Relaxed point defects in Mg2C3 (C2/m)

Each is one defect in a periodic cell, named by the atoms that it adds and removes. Nearby atoms may have rearranged, and its site needn't be the most stable one. Unless it was free, the lattice is the bulk crystal's, which may come from another functional.

One Mg vacancy (C54Mg35, net moment 1.7 μB), relaxed in r2SCAN:
89
Lattice="-7.1601 7.0172 0.0336 -7.1601 -7.0172 0.0336 -0.0449 -21.0516 9.7127" pbc="T T T"
C -7.164 -2.356 0.036
C -2.382 -2.329 0.028
C -4.779 0 0.025
C -7.164 2.356 0.036
C -9.542 -4.688 0.062
C -6.471 -7.017 1.038
C -8.889 -4.699 1.212
C -4.136 -4.676 1.173
C -6.506 -2.352 1.18
C -11.296 -2.341 1.206
C -1.729 -2.318 1.178
C -8.872 0 1.162
C -4.117 0 1.172
C -6.506 2.352 1.18
Mg -4.322 -7.017 1.524
Mg -11.379 -4.672 1.507
Mg -1.835 -4.667 1.454
Mg -8.996 -2.35 1.488
Mg -4.218 -2.345 1.473
Mg -6.595 0 1.454
Mg -6.593 -9.241 1.556
Mg -8.892 -7.017 1.557
Mg -6.593 -4.794 1.556
Mg -1.725 -7.017 3.329
Mg -6.529 -11.733 3.39
Mg -8.888 -9.334 3.441
Mg -4.149 -9.333 3.4
Mg -11.297 -7.017 3.428
Mg -8.888 -4.7 3.441
Mg -4.149 -4.702 3.4
Mg -6.529 -2.302 3.39
C -6.622 -14.034 3.711
C -8.984 -11.677 3.718
C -4.226 -11.696 3.702
C -6.609 -9.457 3.742
C -11.387 -9.356 3.736
C -1.824 -9.375 3.684
C -4.025 -7.017 3.658
C -6.609 -4.577 3.742
C -9.056 -7.017 3.784
C -10.696 -14.034 4.901
C -5.986 -14.034 4.875
C -13.147 -11.664 4.922
C -8.378 -11.695 4.891
C -3.607 -11.677 4.869
C -10.768 -9.374 4.903
C -5.987 -9.388 4.888
C -1.218 -9.356 4.858
C -8.358 -7.017 4.897
C -5.346 -14.034 6.031
C -2.986 -11.665 6.038
C -7.759 -16.363 6.063
C -10.186 -14.034 6.129
C -12.526 -11.703 6.098
C -7.759 -11.705 6.063
C -10.146 -9.386 6.072
C -5.366 -9.348 6.065
C -7.793 -7.017 6.098
Mg -12.665 -14.034 6.307
Mg -3.044 -14.034 6.322
Mg -7.835 -18.712 6.379
Mg -10.229 -16.36 6.406
Mg -5.457 -16.354 6.359
Mg -7.85 -14.034 6.353
Mg -10.229 -11.709 6.406
Mg -5.457 -11.715 6.359
Mg -7.835 -9.357 6.379
Mg -7.776 -21.052 8.302
Mg -10.156 -18.72 8.302
Mg -5.383 -18.721 8.288
Mg -12.543 -16.365 8.321
Mg -7.757 -16.358 8.297
Mg -2.996 -16.366 8.268
Mg -10.159 -14.034 8.329
Mg -5.364 -14.034 8.297
Mg -7.757 -11.711 8.297
C -7.908 -14.034 8.517
C -7.869 -23.407 8.601
C -10.253 -21.052 8.594
C -5.49 -21.052 8.592
C -12.616 -18.706 8.602
C -7.869 -18.696 8.601
C -3.093 -18.703 8.599
C -10.253 -16.383 8.632
C -5.456 -16.38 8.569
C -7.216 -14.034 9.646
C -4.826 -25.72 9.73
C -9.609 -21.052 9.749
C -4.826 -16.383 9.73

Na in place of one Mg atom (C48Mg31Na, charge +1), loosely relaxed in r2SCAN:
80
Lattice="-8.331 0 -4.8172 2.4316 0 -9.7239 1.2158 -9.3563 -4.862" pbc="T T T"
C -4.003 -9.349 -18.396
Na -4.242 -9.085 -16.01
Mg -1.739 -7.012 -16.016
Mg -4.079 -4.615 -16.015
C -4.219 -6.812 -15.705
C -3.565 -6.955 -14.576
C 1.222 -7.043 -14.592
C -1.111 -4.718 -14.55
C -5.9 -4.638 -14.497
C -2.742 -2.415 -13.506
C -2.893 -7.066 -13.425
C 1.883 -7.05 -13.441
C -0.454 -4.721 -13.399
C -5.265 -4.618 -13.329
Mg -2.986 -4.787 -13.166
Mg -3.089 -9.314 -13.083
Mg -5.394 -7.071 -13.107
Mg -0.619 -7.015 -13.12
Mg -5.186 -2.206 -13.006
Mg -2.596 -2.659 -11.366
Mg -0.558 -9.351 -11.17
Mg -2.897 -7.052 -11.183
Mg 1.838 -7.007 -11.188
Mg -5.259 -4.902 -11.173
Mg -0.447 -4.748 -11.177
Mg 1.879 -2.339 -11.167
Mg -0.518 -0.066 -11.199
C -3.004 -9.338 -10.867
C -0.598 -7.027 -10.889
C -3.027 -4.757 -10.872
C -0.53 -2.407 -10.886
C -3.119 -0.264 -10.855
C -5.407 -7.066 -10.845
C 1.794 -4.673 -10.838
C -4.208 -1.509 -10.805
C -2.372 -9.347 -9.706
C -4.753 -7.048 -9.689
C 0.02 -7.013 -9.715
C -2.369 -4.72 -9.713
C -7.06 -4.58 -9.689
C 0.064 -2.36 -9.698
C -2.392 -0.126 -9.715
C -4.255 -2.02 -9.568
C 0.653 -6.995 -8.553
C -1.735 -4.685 -8.556
C -1.747 -0.052 -8.587
C -4.121 -7.033 -8.527
C -6.453 -4.641 -8.52
C 0.668 -2.326 -8.527
C -6.555 -0.025 -8.494
Mg 0.623 -4.656 -8.251
C -4.191 -2.377 -8.333
Mg 0.631 -0.032 -8.259
Mg -1.832 -7.052 -8.233
Mg -6.579 -7.004 -8.241
Mg -4.194 -4.703 -8.192
Mg -1.843 -2.406 -8.25
Mg -6.55 -2.305 -8.161
Mg 0.407 -2.306 -6.367
Mg 0.642 -7.057 -6.337
Mg -1.75 -4.703 -6.301
Mg -6.535 -0.016 -6.251
Mg -4.113 -2.353 -6.181
C -1.892 -7.052 -6.004
C -4.203 -4.704 -5.971
C 0.646 -4.564 -6.045
C -1.839 -2.361 -5.999
C -6.65 -2.34 -5.969
C 0.471 -0.062 -5.985
C -5.933 -2.385 -4.862
C -1.192 -2.373 -4.834
C 1.136 -0.062 -4.837
C -0.536 -2.378 -3.693
C -2.945 -0.011 -3.686
Mg -0.609 -4.684 -3.376
Mg -2.928 -2.362 -3.42
Mg -5.435 -0.026 -3.371
Mg -0.664 -0.001 -3.412
C -0.742 -0.003 -1.213
C -0.041 -0.002 -0.093

Na in place of one Mg atom (C48Mg31Na, atomic moments summing to 0.5 μB), relaxed in r2SCAN:
80
Lattice="-8.331 0 -4.8172 2.4316 0 -9.7239 1.2158 -9.3563 -4.862" pbc="T T T"
Mg 0.757 -9.341 -16.101
Mg -1.649 -7.011 -16.044
Mg -4.049 -4.648 -16.046
C -4.141 -6.902 -15.719
C -3.51 -6.977 -14.569
C -3.514 -2.359 -14.563
C -5.219 -0.008 -13.507
C -2.883 -7.022 -13.393
C 1.904 -7.038 -13.415
C -5.279 -4.668 -13.383
C -0.48 -4.693 -13.413
C -2.866 -2.359 -13.408
C -0.518 -9.347 -13.35
Mg 1.842 -9.336 -13.075
Mg -5.348 -7.042 -13.076
Mg -0.578 -7.015 -13.097
Mg -2.962 -4.672 -13.098
Mg -5.347 -2.295 -13.06
Mg -2.897 -7.027 -11.168
Mg 1.895 -7.036 -11.185
Mg -5.28 -4.705 -11.155
Mg -0.503 -4.702 -11.193
Mg -2.884 -2.358 -11.178
Mg 1.893 -2.329 -11.22
Na -5.222 -0.006 -11.04
C -5.37 -7.004 -10.854
C -0.608 -7.008 -10.871
C -2.96 -4.686 -10.874
C 1.795 -4.682 -10.896
C -5.37 -2.465 -10.851
C -0.56 -2.37 -10.892
C -2.763 -0.031 -10.919
C -4.726 -7.005 -9.697
C 0.045 -7.001 -9.719
C -2.332 -4.678 -9.709
C 2.425 -4.673 -9.731
C -4.727 -2.384 -9.709
C 0.045 -2.333 -9.717
C -2.263 -0.01 -9.705
C 0.692 -6.998 -8.565
C -4.079 -7.013 -8.542
C -6.469 -4.688 -8.535
C -1.699 -4.675 -8.545
C -4.084 -2.33 -8.541
C 0.659 -2.308 -8.54
C -6.505 -0.005 -8.502
Mg -1.79 -7.011 -8.255
Mg -6.56 -7.047 -8.216
Mg -4.182 -4.669 -8.238
Mg 0.586 -4.678 -8.237
Mg -6.557 -2.333 -8.233
Mg -1.814 -2.339 -8.215
Mg -4.197 -0.014 -8.209
Mg 0.666 -7.02 -6.336
Mg -1.721 -4.675 -6.314
Mg -4.115 -2.343 -6.311
Mg 0.672 -2.34 -6.3
Mg -6.506 -0.004 -6.28
Mg -1.741 -0.004 -6.281
C 0.536 -9.354 -6.091
C -1.8 -6.995 -6.014
C -4.184 -4.674 -6.011
C 0.556 -4.682 -6.021
C -6.586 -2.35 -5.998
C -1.837 -2.347 -6.003
C -4.23 -0.001 -5.996
C 0.499 0.001 -5.973
C -1.167 -7.023 -4.854
C 1.211 -4.687 -4.869
C -1.176 -2.359 -4.856
C -3.572 -0.003 -4.85
C -3.553 -4.687 -4.849
C 1.176 -0.002 -4.84
C -0.518 -2.366 -3.709
C -2.894 -0.007 -3.715
Mg -0.614 -4.692 -3.407
Mg -3.003 -2.352 -3.408
Mg -5.417 -0.008 -3.382
Mg -0.624 -0.001 -3.43
C -0.012 -0.004 -0.084

Na in place of one Mg atom (C96Mg63Na, charge -1), relaxed in r2SCAN:
160
Lattice="5.9893 9.3563 -4.8844 -5.9893 9.3563 4.8844 13.1045 0 4.7948" pbc="T T T"
C 6.666 9.357 -3.831
Mg 4.185 9.356 -3.379
Mg 8.897 9.356 -3.418
Mg 1.835 4.675 -1.473
Mg 4.231 7.025 -1.469
Mg 9.01 7.029 -1.5
Mg 1.828 9.357 -1.469
Mg 11.413 9.357 -1.544
Mg 4.231 11.689 -1.469
Mg 9.01 11.685 -1.5
Mg 1.835 14.038 -1.473
Na 6.652 9.356 -1.371
C 4.12 4.669 -1.172
C 6.509 6.891 -1.178
C 1.731 7.003 -1.164
C 9.094 9.355 -1.238
C 13.686 9.356 -1.228
C 1.731 11.709 -1.164
C 6.508 11.821 -1.178
C 4.12 14.042 -1.172
C 4.046 9.356 -1.129
C 11.946 7.008 -0.054
C 14.323 9.356 -0.064
C 11.945 11.705 -0.054
C 2.385 2.346 -0.013
C -0.002 4.673 0.002
C 4.771 4.672 -0.018
C 2.38 7.002 -0.009
C 7.162 6.973 -0.042
C 0 9.356 0.008
C 4.728 9.357 0.001
C 9.63 9.356 -0.039
C 2.379 11.711 -0.009
C 7.162 11.74 -0.042
C -0.002 14.039 0.001
C 4.77 14.042 -0.019
C 2.385 16.367 -0.013
C 3.03 2.342 1.145
C 7.813 2.349 1.122
C 5.417 4.674 1.138
C 10.198 4.679 1.117
C 3.026 7.003 1.146
C 7.814 7.031 1.122
C 12.588 7.011 1.105
C 17.347 7.027 1.086
C 14.962 9.357 1.094
C 3.026 11.712 1.146
C 7.814 11.684 1.122
C 12.587 11.702 1.106
C 17.347 11.688 1.086
C 5.417 14.041 1.138
C 10.197 14.036 1.117
C 3.029 16.372 1.145
C 7.814 16.366 1.122
C 0.641 4.677 1.157
C 0.641 9.357 1.167
C 5.388 9.357 1.152
C 10.203 9.357 1.161
C 0.641 14.037 1.157
Mg 5.325 2.344 1.439
Mg 7.715 4.698 1.428
Mg 12.486 4.676 1.408
Mg 5.335 7.03 1.43
Mg 10.094 7.03 1.424
Mg 14.872 7.016 1.4
Mg 2.933 9.356 1.436
Mg 7.728 9.356 1.431
Mg 12.477 9.356 1.411
Mg 5.334 11.682 1.429
Mg 10.094 11.682 1.424
Mg 14.873 11.696 1.4
Mg 7.715 14.014 1.428
Mg 12.485 14.035 1.408
Mg 5.325 16.368 1.439
Mg 0.551 2.304 1.491
Mg 2.937 4.671 1.45
Mg 0.552 7.018 1.461
Mg 0.552 11.693 1.461
Mg 2.937 14.04 1.45
Mg 0.551 16.407 1.49
Mg 12.556 2.328 3.327
Mg 10.172 4.679 3.345
Mg 7.781 7.024 3.345
Mg 12.557 7.012 3.332
Mg 7.781 11.69 3.345
Mg 12.557 11.703 3.332
Mg 10.172 14.035 3.345
Mg 12.556 16.386 3.327
Mg 7.785 2.346 3.356
Mg 0.628 4.7 3.388
Mg 5.399 4.685 3.361
Mg -1.77 7.018 3.401
Mg 3.016 7.018 3.37
Mg -4.154 9.357 3.424
Mg 0.621 9.357 3.395
Mg 5.389 9.357 3.354
Mg 10.168 9.357 3.356
Mg -1.77 11.696 3.401
Mg 3.016 11.696 3.37
Mg 0.628 14.014 3.388
Mg 5.399 14.029 3.361
Mg 7.785 16.368 3.356
C 12.458 4.669 3.638
C 12.464 9.356 3.644
C 12.458 14.042 3.638
C 10.068 2.345 3.654
C 5.326 2.358 3.667
C 2.936 4.685 3.678
C 7.693 4.684 3.661
C -4.242 7.011 3.711
C 0.529 7.015 3.696
C 5.301 7.017 3.669
C 10.076 7.015 3.657
C -1.86 9.356 3.705
C 2.904 9.356 3.678
C 7.673 9.356 3.678
C -4.241 11.7 3.711
C 0.529 11.696 3.696
C 5.301 11.694 3.669
C 10.076 11.697 3.657
C 2.936 14.026 3.678
C 7.693 14.028 3.661
C 5.326 16.354 3.667
C 10.068 16.366 3.655
C 10.716 2.335 4.81
C 3.568 4.68 4.84
C 8.337 4.682 4.818
C 5.947 7.013 4.825
C 10.724 7.015 4.812
C 3.552 9.356 4.831
C 8.334 9.357 4.825
C 5.947 11.7 4.825
C 10.724 11.698 4.812
C 3.569 14.033 4.84
C 8.337 14.031 4.818
C 10.716 16.378 4.81
C 1.178 7.011 4.851
C -1.209 9.356 4.859
C 1.178 11.701 4.851
C 8.984 4.683 5.974
C 6.595 7.013 5.979
C 11.37 7.016 5.968
C -0.538 9.357 5.999
C 4.199 9.357 5.988
C 8.993 9.357 5.975
C 6.595 11.701 5.979
C 11.37 11.698 5.967
C 8.984 14.031 5.974
Mg 11.272 4.672 6.277
Mg 4.113 7.013 6.305
Mg 8.885 7.02 6.28
Mg 1.737 9.356 6.31
Mg 6.49 9.356 6.271
Mg 11.269 9.356 6.275
Mg 4.113 11.699 6.305
Mg 8.885 11.691 6.28
Mg 11.272 14.04 6.277
Mg 4.184 9.357 8.227
C 6.437 9.356 8.465
C 7.106 9.356 9.611

One interstitial H atom (C24HMg16, net moment 1 μB), relaxed in r2SCAN with the lattice free:
41
Lattice="-3.5561 -4.6632 -4.8677 3.5559 -4.6632 4.8678 -13.1716 -0.0001 -4.7689" pbc="T T T"
Mg -13.753 -4.681 -8.165
Mg -13.782 -7.006 -6.253
Mg -11.283 -4.668 -6.253
Mg -13.668 -2.343 -6.221
C -8.946 -4.655 -5.983
C -13.804 -4.682 -5.929
C -10.695 -7.006 -4.814
C -13.16 -4.683 -4.771
C -8.346 -4.692 -4.803
C -10.743 -2.343 -4.795
C -5.325 -7.006 -3.7
C -2.896 -4.648 -3.717
C -10.109 -7.006 -3.621
C -7.748 -4.71 -3.622
C -10.128 -2.343 -3.627
Mg -5.431 -4.688 -3.368
Mg -7.813 -7.007 -3.324
Mg -10.197 -4.668 -3.297
Mg -7.93 -2.344 -3.29
Mg -2.939 -4.692 -1.481
Mg -5.304 -2.344 -1.489
Mg -5.3 -7.006 -1.448
Mg -7.728 -4.682 -1.385
C -2.977 -7.006 -1.267
C -3.008 -2.343 -1.169
C -7.834 -7.007 -1.084
C -10.248 -4.668 -1.061
C -5.39 -4.694 -1.115
C -7.77 -2.343 -1.108
C -2.397 -2.343 0.004
C -2.763 -7.006 0.056
C -9.605 -4.666 0.097
C -4.79 -4.658 0.066
H -0.806 -7.008 0.579
C -1.814 -7.006 1.1
C 0.661 -4.701 1.151
C -4.192 -4.639 1.246
Mg 0.559 -2.343 1.439
Mg 0.811 -7.005 1.528
Mg -1.874 -4.662 1.499
Mg 0.618 -4.657 3.387

One interstitial He atom (C45HeMg30), relaxed in r2SCAN with the lattice free:
76
Lattice="3.6415 6.9974 -4.9535 0.0091 14.0055 -0.0082 15.5815 13.9925 -5.083" pbc="T T T"
C 19.177 30.306 -9.993
C 17.487 23.305 -8.929
C 17.43 27.959 -8.834
C 17.433 32.658 -8.836
Mg 17.373 20.956 -8.564
Mg 17.376 25.655 -8.567
Mg 14.982 18.655 -8.494
Mg 14.939 23.307 -8.538
Mg 14.988 27.959 -8.5
Mg 17.352 30.309 -8.474
Mg 12.651 13.956 -6.562
Mg 10.29 16.308 -6.591
Mg 12.654 18.658 -6.565
Mg 15.053 20.99 -6.584
Mg 15.056 25.626 -6.587
Mg 15.03 16.306 -6.55
Mg 10.266 20.962 -6.498
Mg 12.702 23.31 -6.527
Mg 10.269 25.661 -6.501
C 7.977 16.31 -6.295
C 12.556 16.307 -6.279
C 14.947 18.668 -6.261
C 15.021 23.308 -6.274
C 14.953 27.949 -6.267
C 7.774 11.662 -6.165
C 10.209 13.959 -6.229
C 10.212 18.658 -6.231
C 7.78 20.958 -6.17
C 12.575 20.999 -6.235
C 12.578 25.621 -6.237
C 10.154 23.311 -6.136
C 10.81 13.98 -5.051
C 8.464 16.31 -5.072
C 13.181 16.308 -5.119
C 10.813 18.637 -5.053
C 15.583 18.67 -5.1
C 13.187 20.982 -5.058
C 13.19 25.639 -5.061
C 15.589 27.948 -5.106
C 6.026 9.309 -4.987
C 8.411 11.672 -5.006
C 6.029 13.991 -4.989
He 6.03 16.312 -4.991
C 6.031 18.633 -4.993
C 8.417 20.949 -5.012
C 10.82 23.312 -4.993
C 6.706 9.31 -3.855
C 11.422 13.998 -3.874
C 11.425 18.621 -3.877
C 9.054 20.951 -3.85
C 4.277 6.957 -3.809
C 4.28 11.666 -3.811
C 9.048 11.671 -3.845
C 6.618 14.012 -3.803
C 8.979 16.311 -3.838
C 6.621 18.613 -3.806
C 11.444 23.312 -3.833
C 4.083 16.314 -3.687
Mg 8.961 9.308 -3.554
Mg 4.205 9.312 -3.536
Mg 6.571 11.666 -3.519
Mg 4.161 13.999 -3.454
Mg 8.944 13.993 -3.525
Mg 4.164 18.629 -3.457
Mg 8.947 18.629 -3.527
Mg 6.577 20.96 -3.525
Mg 6.655 16.313 -3.317
Mg 1.764 9.314 -1.711
Mg 4.255 6.998 -1.572
Mg 4.258 11.627 -1.574
Mg 1.841 4.667 -1.504
Mg 1.847 13.961 -1.51
Mg 4.214 16.315 -1.493
C 1.704 2.312 -1.166
C 1.798 7.014 -1.223
C 1.8 11.615 -1.226

One interstitial N atom (C45Mg30N, net moment 1 μB), relaxed in r2SCAN with the lattice free:
76
Lattice="3.5841 -7.0211 -4.9821 0.0139 14.026 -0.0129 1.0932 14.0387 14.8467" pbc="T T T"
C 3.597 2.342 -4.93
Mg 1.842 0.014 -1.532
Mg 1.847 4.681 -1.536
C 1.823 2.348 -1.303
Mg 1.923 9.361 -1.192
C 1.768 6.989 -1.107
C 1.773 11.732 -1.111
C 2.341 2.348 -0.093
C 2.408 11.737 0.049
C 2.403 6.985 0.053
C 2.921 2.349 1.097
C 0.544 4.644 1.198
C 3.012 6.992 1.231
C 0.729 9.364 1.17
C 3.017 11.732 1.227
C 0.554 14.085 1.19
Mg 2.914 0.024 1.482
Mg 2.918 4.674 1.478
Mg 0.563 6.997 1.507
Mg 0.567 11.732 1.503
Mg 0.444 2.352 1.58
Mg 2.975 9.362 1.589
Mg 2.923 2.351 3.334
Mg 0.604 9.366 3.383
Mg 0.625 4.673 3.473
Mg 3.01 6.999 3.466
Mg 3.015 11.729 3.462
Mg 0.634 14.06 3.464
C 0.559 11.74 3.746
C 2.984 4.636 3.76
C 0.554 6.993 3.751
C 2.866 9.364 3.817
C 2.994 14.093 3.752
C 0.639 16.38 3.852
C 3.582 4.622 4.941
C 1.174 6.978 4.922
C 3.567 9.365 4.949
C 1.179 11.756 4.918
C 3.592 14.108 4.932
C 1.227 16.38 5.046
C 4.196 4.605 6.122
C 1.829 6.967 6.073
C 4.219 9.365 6.093
C 1.834 11.768 6.068
C 4.206 14.125 6.113
Mg 1.641 9.368 6.154
C 1.776 16.381 6.243
Mg 4.104 7.016 6.422
Mg 4.109 11.715 6.417
Mg 1.731 14.071 6.478
Mg 1.736 18.69 6.474
Mg 4.209 16.378 6.553
C 1.589 9.37 8.241
Mg 1.812 11.727 8.327
Mg 1.821 21.038 8.319
Mg 4.227 9.367 8.386
Mg 4.158 14.044 8.407
Mg 4.162 18.717 8.403
Mg 1.79 16.383 8.453
C 4.115 11.729 8.647
C 4.11 7.006 8.651
C 1.714 14.023 8.731
C 1.719 18.743 8.727
C 4 16.381 8.797
C 2.079 9.37 9.423
C 4.657 7.045 9.861
C 4.661 11.692 9.857
C 2.333 14.009 9.904
C 2.337 18.758 9.9
C 3.047 9.37 10.375
C 2.949 14.018 11.074
C 2.953 18.749 11.07
Mg 2.875 16.384 11.335
Mg 2.865 11.673 11.505
Mg 2.874 21.096 11.497
N 2.92 23.397 11.699

One interstitial B atom (BC45Mg30, net moment 1 μB), relaxed in r2SCAN with the lattice free:
76
Lattice="3.6478 7.0521 -4.9089 0.0091 14.1151 -0.0089 15.6624 14.1019 -4.9805" pbc="T T T"
C 17.53 28.186 -8.758
C 17.533 32.938 -8.761
C 17.473 23.504 -8.69
Mg 17.401 30.562 -8.512
Mg 15.04 18.818 -8.404
Mg 17.421 21.143 -8.397
Mg 15.062 23.506 -8.36
Mg 17.424 25.866 -8.4
Mg 15.046 28.194 -8.41
Mg 12.696 14.095 -6.46
Mg 15.134 16.45 -6.503
Mg 12.699 18.808 -6.462
Mg 15.093 21.14 -6.458
Mg 12.708 23.509 -6.512
Mg 10.303 25.838 -6.452
Mg 15.096 25.875 -6.461
Mg 10.3 21.183 -6.449
Mg 10.283 16.453 -6.228
C 12.606 21.15 -6.168
C 10.27 23.511 -6.23
C 12.609 25.868 -6.171
C 15.024 28.229 -6.154
C 7.809 11.785 -6.116
C 10.201 14.093 -6.114
C 12.632 16.452 -6.145
C 10.204 18.814 -6.117
C 15.017 18.787 -6.148
C 7.815 21.124 -6.121
C 14.983 23.508 -6.14
C 7.648 16.455 -6.015
C 10.869 23.511 -5.059
B 5.908 9.399 -5.009
C 8.439 11.797 -4.951
C 10.851 14.086 -4.959
C 15.636 14.101 -4.976
C 13.243 16.452 -4.97
C 10.854 18.821 -4.962
C 15.639 18.8 -4.979
C 8.445 21.113 -4.956
C 13.24 21.143 -5.005
C 15.636 23.508 -4.984
C 13.243 25.876 -5.008
C 6.009 14.089 -4.934
C 8.394 16.455 -4.931
C 6.012 18.824 -4.937
C 7.297 9.399 -4.277
C 11.466 23.511 -3.871
C 9.075 11.789 -3.787
C 6.666 14.112 -3.781
C 11.484 14.095 -3.798
C 4.279 16.458 -3.768
C 9.158 16.455 -3.843
C 6.669 18.801 -3.785
C 11.488 18.812 -3.801
C 9.081 21.122 -3.793
C 4.251 7.044 -3.738
C 4.254 11.758 -3.74
C 6.222 9.4 -3.477
Mg 9.23 9.398 -3.456
Mg 8.99 14.106 -3.489
Mg 6.554 16.457 -3.527
Mg 8.993 18.805 -3.493
Mg 6.561 11.864 -3.424
Mg 4.161 14.107 -3.445
Mg 4.164 18.81 -3.448
Mg 6.567 21.05 -3.43
Mg 4.04 9.401 -3.349
Mg 1.833 4.643 -1.53
Mg 4.224 7.042 -1.491
Mg 1.772 9.404 -1.464
Mg 4.227 11.763 -1.494
Mg 1.839 14.165 -1.536
Mg 4.266 16.46 -1.503
C 1.687 16.462 -1.398
C 1.717 7.028 -1.178
C 1.72 11.78 -1.182
